Relaxed crystal structures

NaBiSeS (C2/m), relaxed in r2SCAN+rVV10:
{"group": "C2/m", "cell": {"a": 13.133, "b": 5.814, "c": 5.855, "beta": 116.08}, "sites": [["Na", "4i", 0.1322, 0, 0.3753], ["Bi", "4i", 0.3767, 0, 0.0984], ["Se", "4i", 0.1292, 0, 0.8692], ["S", "4i", 0.3813, 0, 0.6597]]}

AgBiOTe (P4/nmm), relaxed in r2SCAN+rVV10:
{"group": "P4/nmm", "origin": 2, "cell": {"a": 4.074, "c": 10.05}, "sites": [["Ag", "2a", 0.75, 0.25, 0], ["Bi", "2c", 0.25, 0.25, 0.3811], ["O", "2b", 0.75, 0.25, 0.5], ["Te", "2c", 0.25, 0.25, 0.796]]}

KBiO2 (C2/c), relaxed in r2SCAN+rVV10:
{"group": "C2/c", "cell": {"a": 7.795, "b": 7.75, "c": 6.571, "beta": 132.05}, "sites": [["K", "4e", 0, 0.1209, 0.25], ["Bi", "4e", 0, 0.6406, 0.25], ["O", "8f", 0.218, 0.184, 0.7771]]}

KAgBi2O4 (C2/m), relaxed in r2SCAN+rVV10:
{"group": "C2/m", "cell": {"a": 13.909, "b": 3.459, "c": 6.295, "beta": 95.37}, "sites": [["K", "2a", 0, 0, 0], ["Ag", "2d", 0, 0.5, 0.5], ["Bi", "4i", 0.2119, 0, 0.7647], ["O", "4i", 0.1903, 0, 0.0937], ["O", "4i", 0.3985, 0, 0.2445]]}

KAgBi2O4 (C2), relaxed in r2SCAN+rVV10:
{"group": "C2", "cell": {"a": 7.619, "b": 7.483, "c": 6.267, "beta": 131.36}, "sites": [["K", "2a", 0, 0.121, 0], ["Ag", "2b", 0, 0.8712, 0.5], ["Bi", "2a", 0, 0.6335, 0], ["Bi", "2b", 0, 0.3718, 0.5], ["O", "4c", 0.2188, 0.1891, 0.5229], ["O", "4c", 0.7918, 0.8208, 0.9977]]}
